Relaxed crystal structures

CoSnWO6 (P42nm), relaxed in r2SCAN+U:
{"group": "P4_2nm", "cell": {"a": 4.718, "c": 9.243}, "sites": [["Co", "2a", 0, 0, 0.994], ["Sn", "2a", 0, 0, 0.324], ["W", "2a", 0, 0, 0.6622], ["O", "4c", 0.3107, 0.3107, 0.0016], ["O", "4c", 0.3045, 0.3045, 0.3107], ["O", "4c", 0.289, 0.289, 0.6632]]}
